Relaxed structures: R-3 MgTiO3(0001) on P63/mmc WSe2(0001)

3 cells of MgTiO3(0001) on 7 of WSe2(0001), with [10-10] along [5-4-10]; the film is strained by −0.1% and −0.1% in the plane and +0.3% along its normal. The learned potential PET-MAD placed the film on the substrate, for up to three pairs of terminations. DFT then relaxed up to 6 Å on each side of the interface, with the rest of the substrate held and the rest of the film rigid, and the same atoms of each slab alone.

The strained slab of R-3 MgTiO3(0001) alone (24 Mg, 72 O and 24 Ti atoms), relaxed in r2SCAN+rVV10:
120
Lattice="-1.6497 8.5719 0 -6.5986 -5.7146 0 0 0 30.24" pbc="T T F"
Mg -7.146 -1.004 6.796
Mg -2.197 -0.051 6.796
Mg -5.497 3.758 6.797
O -5.963 -2.442 7.08
O -4.034 -0.357 7.08
O -6.492 0.74 7.08
O -1.543 1.692 7.08
O -4.313 2.32 7.08
O -7.334 3.453 7.08
O -2.384 4.405 7.08
O -4.842 5.502 7.08
O -2.664 7.082 7.08
Ti -4.397 -1.956 7.91
Ti -7.696 1.853 7.911
Ti -2.747 2.806 7.911
Ti -6.596 -3.862 8.404
Ti -4.946 0.901 8.404
Ti -3.297 5.663 8.404
O -4.978 -3.413 9.28
O -2.845 -1.731 9.28
O -5.367 -0.725 9.28
O -0.419 0.228 9.28
O -3.328 1.35 9.28
O -6.144 2.078 9.28
O -1.195 3.031 9.28
O -3.718 4.037 9.28
O -1.679 6.112 9.28
Mg -7.146 -1.004 10.233
Mg -2.197 -0.051 10.233
Mg -5.497 3.758 10.233
Mg -4.397 -1.956 10.782
Mg -7.696 1.854 10.782
Mg -2.748 2.806 10.782
O -6.205 -2.232 11.7
O -3.731 -0.253 11.699
O -6.555 0.426 11.7
O -1.606 1.379 11.7
O -4.555 2.53 11.7
O -7.03 3.557 11.699
O -2.082 4.509 11.699
O -4.906 5.188 11.7
O -2.906 7.293 11.7
Ti -6.597 -3.861 12.513
Ti -4.947 0.901 12.513
Ti -3.297 5.663 12.513
Ti -7.146 -1.004 13.116
Ti -2.197 -0.052 13.116
Ti -5.497 3.758 13.116
O -5.064 -3.661 13.93
O -2.59 -1.681 13.929
O -5.54 -0.527 13.93
O -0.591 0.425 13.93
O -3.414 1.101 13.93
O -5.889 2.128 13.929
O -0.94 3.081 13.929
O -3.89 4.235 13.93
O -1.764 5.863 13.93
Mg -4.398 -1.956 14.826
Mg -7.697 1.853 14.826
Mg -2.748 2.806 14.826
Mg -6.597 -3.861 15.417
Mg -4.947 0.901 15.417
Mg -3.298 5.663 15.417
O -5.931 -2.158 16.313
O -3.806 -0.526 16.314
O -6.755 0.626 16.313
O -1.806 1.578 16.313
O -4.281 2.604 16.313
O -7.105 3.283 16.314
O -2.156 4.236 16.314
O -5.105 5.388 16.313
O -2.631 7.366 16.313
Ti -7.147 -1.004 17.126
Ti -2.198 -0.052 17.126
Ti -5.497 3.758 17.126
Ti -4.397 -1.956 17.73
Ti -7.696 1.853 17.73
Ti -2.747 2.806 17.73
O -4.789 -3.586 18.543
O -2.79 -1.48 18.543
O -5.613 -0.804 18.543
O -0.665 0.149 18.543
O -3.14 1.176 18.543
O -6.09 2.33 18.543
O -1.141 3.283 18.543
O -3.964 3.958 18.543
O -1.49 5.938 18.543
Mg -6.598 -3.861 19.466
Mg -4.948 0.901 19.466
Mg -3.299 5.663 19.466
Mg -7.148 -1.004 20.008
Mg -2.199 -0.051 20.008
Mg -5.498 3.758 20.008
O -6.016 -2.405 20.96
O -3.977 -0.332 20.958
O -6.5 0.677 20.959
O -1.551 1.629 20.959
O -4.366 2.357 20.96
O -7.276 3.478 20.958
O -2.327 4.43 20.958
O -4.85 5.439 20.959
O -2.716 7.12 20.96
Ti -4.397 -1.955 21.824
Ti -7.696 1.855 21.824
Ti -2.747 2.807 21.824
Ti -6.596 -3.86 22.332
Ti -4.946 0.902 22.332
Ti -3.296 5.664 22.332
O -5.029 -3.374 23.16
O -2.853 -1.794 23.157
O -5.309 -0.7 23.157
O -0.36 0.253 23.157
O -3.379 1.389 23.16
O -6.153 2.016 23.157
O -1.204 2.968 23.157
O -3.659 4.062 23.157
O -1.73 6.151 23.16
Mg -7.146 -1.003 23.492
Mg -2.197 -0.051 23.492
Mg -5.496 3.759 23.492
